Relaxed structures from a DFT study of an adlayer of atomic N on Si-terminated Mo5Si3(110)

They can include metastable forms and reference structures, such as a clean host or a free molecule. Learned potentials proposed many of the starting structures, and made any amorphous part.

A slab (Mo30N17Si24), relaxed in rev-vdW-DF2 with the first 21 atoms held:
71
Lattice="10.0396 0 0 -0.743 10.012 0 0 0 22.5" pbc="T T F"
Si 9.141 0.834 6
Si 7.344 2.503 6
Si 5.547 4.172 6
Si 3.75 5.84 6
Si 1.953 7.509 6
Si 0.156 9.178 6
Mo 6.842 0.161 7.01
Mo 1.4 1.508 7.01
Mo 3.248 3.498 7.01
Mo 7.846 4.845 7.01
Mo -0.346 6.835 7.01
Mo 4.251 8.183 7.01
Si 4.121 0.834 7.129
Si 0.527 4.172 7.129
Si 6.973 7.509 7.129
Mo 8.93 2.409 8.058
Mo 5.758 2.597 8.058
Mo 5.335 5.746 8.058
Mo 2.164 5.935 8.058
Mo 1.741 9.083 8.058
Mo 8.61 9.272 8.058
Si 0.742 0.876 9.303
Si 7.328 4.128 9.33
Si 3.885 4.17 9.285
Si 3.566 7.529 9.317
Si 7.482 0.821 9.352
Si 0.252 7.547 9.399
Mo 3.27 1.645 9.478
Mo 1.44 3.376 9.52
Mo 7.874 6.677 9.486
Mo 6.067 8.268 9.509
Mo 4.268 9.993 9.472
Mo -0.316 4.996 9.563
Mo 5.797 2.673 10.637
Mo 5.525 5.537 10.708
Mo 8.613 9.356 10.736
Mo 2.06 6.072 10.834
Mo 1.561 9.153 10.834
Mo 8.874 2.381 10.869
Mo 1.546 1.599 11.627
Mo 6.806 0.015 11.7
Mo 3.432 3.809 11.669
Mo 3.919 7.934 11.737
Mo 7.837 4.71 11.765
N 3.903 5.883 11.837
Mo -0.377 6.797 11.863
Si 4.06 0.991 11.995
Si 6.834 7.506 12.047
N -0.004 9.875 12.164
Si 0.481 4.258 12.279
N 5.603 1.484 12.55
N 8.325 8.167 12.604
N 2.795 9.473 12.648
N 8.106 1.315 12.702
N 2.981 2.182 12.735
N 6.479 5.981 12.742
N 0.184 2.661 12.82
N 1.958 4.902 12.82
N 5.629 8.59 12.76
Si 6.902 2.524 12.911
N 9.316 5.325 12.982
Si 3.318 5.679 13.583
Si 2.083 8.223 13.604
Si -0.592 9.041 13.649
Si 9.473 1.433 13.695
Si 5.926 4.828 13.863
N 0.519 7.805 13.912
N 7.203 3.747 13.992
N 3.385 7.298 14.009
N 4.366 4.567 14.268
N 9.827 0.247 14.748

A slab (Mo30N17Si24), relaxed in rev-vdW-DF2 with the first 21 atoms held:
71
Lattice="10.0396 0 0 -0.743 10.012 0 0 0 22.5" pbc="T T F"
Si 9.141 0.834 6
Si 7.344 2.503 6
Si 5.547 4.172 6
Si 3.75 5.84 6
Si 1.953 7.509 6
Si 0.156 9.178 6
Mo 6.842 0.161 7.01
Mo 1.4 1.508 7.01
Mo 3.248 3.498 7.01
Mo 7.846 4.845 7.01
Mo -0.346 6.835 7.01
Mo 4.251 8.183 7.01
Si 4.121 0.834 7.129
Si 0.527 4.172 7.129
Si 6.973 7.509 7.129
Mo 8.93 2.409 8.058
Mo 5.758 2.597 8.058
Mo 5.335 5.746 8.058
Mo 2.164 5.935 8.058
Mo 1.741 9.083 8.058
Mo 8.61 9.272 8.058
Si 0.722 0.887 9.318
Si 3.883 4.134 9.296
Si 7.263 4.151 9.324
Si 3.675 7.451 9.285
Si 7.468 0.837 9.35
Si 0.237 7.561 9.403
Mo 3.263 1.648 9.504
Mo 1.421 3.358 9.494
Mo -0.316 5.018 9.527
Mo 7.861 6.667 9.504
Mo 6.101 8.296 9.499
Mo 4.235 9.975 9.502
Mo 5.778 2.646 10.641
Mo 5.285 5.662 10.706
Mo 2.335 5.864 10.735
Mo 8.624 9.336 10.753
Mo 8.847 2.407 10.855
Mo 1.529 9.29 10.885
Mo 6.83 0.081 11.702
Mo 1.559 1.655 11.665
Mo 3.47 3.744 11.714
Mo 7.8 4.767 11.672
Mo 3.906 8.04 11.653
N 1.859 7.449 11.893
Mo -0.166 7.08 12.044
Si 6.818 7.57 12.008
Si 0.526 4.299 12.061
Si 4.045 0.99 12.187
N -0.057 9.934 12.225
N 5.612 1.509 12.625
N 6.369 6.029 12.607
N 8.102 1.392 12.697
N 9.364 5.418 12.725
N 8.28 8.188 12.713
N 5.551 8.613 12.692
N 0.147 2.766 12.751
N 2.009 4.861 12.75
N 2.796 9.491 12.811
N 2.925 2.146 12.875
Si 6.896 2.596 12.918
Si 2.078 8.115 13.605
Si 9.475 1.552 13.676
Si 5.881 4.834 13.691
Si 3.137 5.578 13.797
Si -0.662 9.162 13.751
N 7.196 3.842 13.989
N 4.314 4.412 13.959
N 0.453 7.933 14.018
N 3.271 7.141 14.261
N 9.771 0.411 14.799

A slab (Mo30N17Si24), relaxed in rev-vdW-DF2 with the first 21 atoms held:
71
Lattice="10.0396 0 0 -0.743 10.012 0 0 0 22.5" pbc="T T F"
Si 9.141 0.834 6
Si 7.344 2.503 6
Si 5.547 4.172 6
Si 3.75 5.84 6
Si 1.953 7.509 6
Si 0.156 9.178 6
Mo 6.842 0.161 7.01
Mo 1.4 1.508 7.01
Mo 3.248 3.498 7.01
Mo 7.846 4.845 7.01
Mo -0.346 6.835 7.01
Mo 4.251 8.183 7.01
Si 4.121 0.834 7.129
Si 0.527 4.172 7.129
Si 6.973 7.509 7.129
Mo 8.93 2.409 8.058
Mo 5.758 2.597 8.058
Mo 5.335 5.746 8.058
Mo 2.164 5.935 8.058
Mo 1.741 9.083 8.058
Mo 8.61 9.272 8.058
Si 0.751 0.865 9.32
Si 7.421 0.854 9.299
Si 3.904 4.124 9.291
Si 7.296 4.123 9.313
Si 3.578 7.56 9.308
Si 0.23 7.527 9.437
Mo 3.253 1.657 9.482
Mo 1.427 3.379 9.528
Mo 7.866 6.66 9.496
Mo 6.066 8.269 9.498
Mo 4.238 10.008 9.487
Mo -0.358 4.969 9.552
Mo 5.833 2.704 10.731
Mo 5.431 5.588 10.692
Mo 2.022 6.063 10.698
Mo 8.915 2.246 10.765
Mo 1.633 9.139 10.84
Mo 8.656 9.373 10.854
Mo 6.015 9.997 11.624
Mo 1.587 1.573 11.689
Mo 3.416 3.847 11.7
Mo 3.92 7.953 11.747
Mo 7.634 4.602 11.754
N 3.779 5.934 11.795
Si 6.846 7.525 12.028
N 8.492 0.744 12.103
Si 4.192 1.046 12.063
Si 0.391 4.069 12.134
Mo -0.127 6.717 12.194
N 0.15 9.8 12.195
N 5.783 1.537 12.633
N 8.389 8.053 12.605
N 1.671 5.097 12.717
N 6.371 6.011 12.669
N 2.867 9.537 12.688
N 3.02 2.173 12.751
N 0.074 2.499 12.751
N 5.626 8.591 12.763
N 9.212 5.148 12.864
Si 7.046 2.44 13.407
Si 3.092 5.728 13.505
Si 2.094 8.309 13.607
Si -0.639 9.078 13.65
Si 9.057 1.415 13.665
Si 5.673 4.857 13.705
N 0.516 7.843 13.937
N 4.097 4.49 14.02
N 3.327 7.296 14.031
N 6.982 3.935 14.107
N 9.614 0.236 14.684

A slab (Mo30N17Si24), relaxed in rev-vdW-DF2 with the first 21 atoms held:
71
Lattice="10.0396 0 0 -0.743 10.012 0 0 0 22.5" pbc="T T F"
Si 9.141 0.834 6
Si 7.344 2.503 6
Si 5.547 4.172 6
Si 3.75 5.84 6
Si 1.953 7.509 6
Si 0.156 9.178 6
Mo 6.842 0.161 7.01
Mo 1.4 1.508 7.01
Mo 3.248 3.498 7.01
Mo 7.846 4.845 7.01
Mo -0.346 6.835 7.01
Mo 4.251 8.183 7.01
Si 4.121 0.834 7.129
Si 0.527 4.172 7.129
Si 6.973 7.509 7.129
Mo 8.93 2.409 8.058
Mo 5.758 2.597 8.058
Mo 5.335 5.746 8.058
Mo 2.164 5.935 8.058
Mo 1.741 9.083 8.058
Mo 8.61 9.272 8.058
Si 7.42 0.868 9.313
Si 3.935 4.09 9.309
Si 7.238 4.164 9.303
Si 0.249 7.533 9.311
Si 3.659 7.504 9.304
Si 0.733 0.89 9.398
Mo 5.007 0.011 9.512
Mo 1.442 3.345 9.492
Mo -0.293 5.009 9.492
Mo 7.877 6.688 9.513
Mo 6.077 8.283 9.5
Mo 3.233 1.628 9.558
Mo 5.282 5.688 10.673
Mo 2.355 5.846 10.733
Mo 1.798 9.054 10.716
Mo 8.821 2.42 10.785
Mo 5.832 2.75 10.83
Mo 8.425 9.461 10.857
Mo 7.921 4.852 11.616
Mo 6.741 0.028 11.677
Mo 3.406 3.618 11.71
Mo -0.147 7.236 11.788
Mo 3.964 7.959 11.753
N 1.901 7.389 11.94
N 0.175 9.396 11.92
Si 0.455 4.349 12.014
Si 6.801 7.516 12.134
Si 4.162 0.934 12.158
N 8.415 0.954 12.194
Mo 1.319 1.37 12.164
N -0.036 2.81 12.63
N 6.411 5.91 12.623
N 5.731 1.507 12.72
N 1.953 4.823 12.675
N 9.349 5.504 12.695
N 8.272 8.199 12.741
N 2.89 1.989 12.844
N 5.576 8.581 12.791
N 2.846 9.465 12.823
Si 5.679 4.412 13.036
Si 2.108 8.095 13.649
Si -0.488 9.086 13.615
Si 9.072 1.709 13.677
Si 3.135 5.54 13.672
N 4.183 4.262 13.791
Si 6.521 2.52 13.923
N 0.339 0.703 14.04
N 3.388 7.101 14.12
N 0.546 7.935 14.221
N 7.898 2.183 14.725

A slab (Mo30N18Si24), relaxed in rev-vdW-DF2 with the first 21 atoms held:
72
Lattice="10.0396 0 0 -0.743 10.012 0 0 0 22.5" pbc="T T F"
Si 9.141 0.834 6
Si 7.344 2.503 6
Si 5.547 4.172 6
Si 3.75 5.84 6
Si 1.953 7.509 6
Si 0.156 9.178 6
Mo 6.842 0.161 7.01
Mo 1.4 1.508 7.01
Mo 3.248 3.498 7.01
Mo 7.846 4.845 7.01
Mo -0.346 6.835 7.01
Mo 4.251 8.183 7.01
Si 4.121 0.834 7.129
Si 0.527 4.172 7.129
Si 6.973 7.509 7.129
Mo 8.93 2.409 8.058
Mo 5.758 2.597 8.058
Mo 5.335 5.746 8.058
Mo 2.164 5.935 8.058
Mo 1.741 9.083 8.058
Mo 8.61 9.272 8.058
Si 7.431 0.879 9.301
Si 3.935 4.076 9.315
Si 0.264 7.526 9.308
Si 3.652 7.501 9.304
Si 0.727 0.879 9.392
Si 7.228 4.163 9.353
Mo 5.003 0.01 9.5
Mo 1.429 3.34 9.515
Mo -0.31 5.001 9.507
Mo 7.888 6.7 9.493
Mo 6.089 8.299 9.49
Mo 3.214 1.606 9.558
Mo 5.244 5.736 10.643
Mo 2.326 5.816 10.713
Mo 1.824 8.994 10.748
Mo 8.868 2.393 10.755
Mo 5.755 2.692 10.86
Mo 8.418 9.476 10.867
Mo 6.722 0.054 11.618
Mo 3.352 3.525 11.701
Mo 7.97 4.908 11.697
Mo -0.132 7.257 11.783
Mo 4.013 7.981 11.751
N 0.19 9.389 11.928
N 1.944 7.306 11.96
Mo 1.179 1.367 12.084
Si 0.504 4.311 12.063
Si 6.799 7.598 12.073
Si 3.989 0.818 12.198
N 8.393 0.986 12.218
N 6.422 6.003 12.566
N -0.089 2.828 12.722
N 6.739 3.53 12.668
N 2.008 4.758 12.741
N 9.409 5.504 12.708
N 8.27 8.22 12.722
N 5.517 1.351 12.763
N 2.781 1.953 12.815
N 5.557 8.607 12.801
Si 5.444 4.645 12.903
N 2.82 9.344 12.912
Si -0.496 9.071 13.622
Si 6.609 2.203 13.716
Si 2.091 7.946 13.68
Si 9.058 1.67 13.761
Si 3.107 5.367 13.893
N 4.293 4.175 14.012
N 0.328 0.67 14.085
N 0.487 7.845 14.156
N 3.28 6.938 14.313
N 7.783 1.944 14.808

A slab (Mo30N18Si24), relaxed in rev-vdW-DF2 with the first 21 atoms held:
72
Lattice="10.0396 0 0 -0.743 10.012 0 0 0 22.5" pbc="T T F"
Si 9.141 0.834 6
Si 7.344 2.503 6
Si 5.547 4.172 6
Si 3.75 5.84 6
Si 1.953 7.509 6
Si 0.156 9.178 6
Mo 6.842 0.161 7.01
Mo 1.4 1.508 7.01
Mo 3.248 3.498 7.01
Mo 7.846 4.845 7.01
Mo -0.346 6.835 7.01
Mo 4.251 8.183 7.01
Si 4.121 0.834 7.129
Si 0.527 4.172 7.129
Si 6.973 7.509 7.129
Mo 8.93 2.409 8.058
Mo 5.758 2.597 8.058
Mo 5.335 5.746 8.058
Mo 2.164 5.935 8.058
Mo 1.741 9.083 8.058
Mo 8.61 9.272 8.058
Si 7.405 0.882 9.323
Si 3.947 4.072 9.323
Si 7.246 4.16 9.318
Si 0.341 7.474 9.264
Si 3.643 7.507 9.312
Si 0.707 0.874 9.42
Mo 3.203 1.607 9.534
Mo 1.443 3.355 9.495
Mo -0.336 4.973 9.487
Mo 7.943 6.754 9.489
Mo 6.089 8.299 9.515
Mo 4.234 10.001 9.508
Mo 5.449 5.705 10.612
Mo 2.095 6.011 10.731
Mo 8.864 2.391 10.758
Mo 5.791 2.697 10.839
Mo 1.795 8.892 10.759
Mo 8.33 9.506 10.942
Mo -0.319 7.189 11.617
Mo 5.909 9.958 11.648
Mo 3.342 3.73 11.699
Mo 7.917 4.857 11.656
N 3.841 5.865 11.837
Mo 3.921 7.887 11.846
N 0.179 9.27 11.905
Si 3.998 0.864 12.024
Mo 1.194 1.331 12.025
Si 0.41 4.358 12.07
N 8.257 1.062 12.311
Si 6.806 7.575 12.281
N 2.817 2.034 12.601
N 5.495 1.341 12.697
N -0.062 2.817 12.684
N 6.779 3.463 12.697
N 1.854 4.893 12.747
N 9.305 5.553 12.708
N 6.452 5.958 12.689
N 2.765 9.383 12.753
N 8.269 8.225 12.87
N 5.54 8.6 12.901
Si 5.576 4.576 13.138
Si 6.857 1.954 13.498
Si 3.189 5.605 13.556
Si -0.424 9.039 13.63
Si 9.165 1.703 13.812
Si 2.148 8.283 13.937
N 0.43 0.679 13.976
N 4.191 4.31 13.996
N 3.375 7.185 14.052
N 0.624 8.04 14.449
N 7.846 1.935 14.816

A slab (Mo30N18Si24), relaxed in rev-vdW-DF2 with the first 21 atoms held:
72
Lattice="10.0396 0 0 -0.743 10.012 0 0 0 22.5" pbc="T T F"
Si 9.141 0.834 6
Si 7.344 2.503 6
Si 5.547 4.172 6
Si 3.75 5.84 6
Si 1.953 7.509 6
Si 0.156 9.178 6
Mo 6.842 0.161 7.01
Mo 1.4 1.508 7.01
Mo 3.248 3.498 7.01
Mo 7.846 4.845 7.01
Mo -0.346 6.835 7.01
Mo 4.251 8.183 7.01
Si 4.121 0.834 7.129
Si 0.527 4.172 7.129
Si 6.973 7.509 7.129
Mo 8.93 2.409 8.058
Mo 5.758 2.597 8.058
Mo 5.335 5.746 8.058
Mo 2.164 5.935 8.058
Mo 1.741 9.083 8.058
Mo 8.61 9.272 8.058
Si 7.407 0.88 9.313
Si 3.944 4.085 9.304
Si 7.235 4.144 9.301
Si 0.3 7.499 9.269
Si 3.668 7.491 9.316
Si 0.698 0.867 9.37
Mo 1.417 3.378 9.469
Mo -0.357 4.985 9.479
Mo 7.907 6.744 9.464
Mo 6.082 8.318 9.529
Mo 4.947 0.012 9.56
Mo 3.168 1.623 9.734
Mo 5.452 5.691 10.616
Mo 8.854 2.382 10.762
Mo 2.074 6.017 10.76
Mo 1.844 8.79 10.789
Mo 5.869 2.656 10.874
Mo 8.425 9.38 10.857
Mo 3.388 3.786 11.64
Mo 7.917 4.855 11.607
Mo -0.317 7.072 11.648
Mo 6.768 0.009 11.65
N 3.835 5.906 11.844
Mo 1.062 1.208 11.86
N 2.918 1.853 11.895
Mo 3.99 7.88 11.888
N 0.218 9.141 11.906
Si 4.169 0.664 12.079
Si 0.397 4.327 12.093
N 8.479 0.91 12.211
Si 6.811 7.592 12.342
N -0.038 2.774 12.666
N 6.863 3.448 12.749
N 1.871 4.851 12.727
N 6.452 5.962 12.683
N 5.51 1.363 12.829
N 9.296 5.491 12.769
N 2.749 9.318 12.828
N 8.307 8.158 12.911
N 5.569 8.656 12.932
Si 5.582 4.546 13.033
Si 3.2 5.557 13.566
Si -0.379 8.984 13.643
Si 9.192 1.61 13.742
Si 6.744 2.058 13.717
N 0.503 0.636 13.946
N 4.205 4.229 13.912
Si 2.17 8.195 14
N 3.411 7.113 14.129
N 0.638 7.976 14.493
N 7.914 1.794 14.815
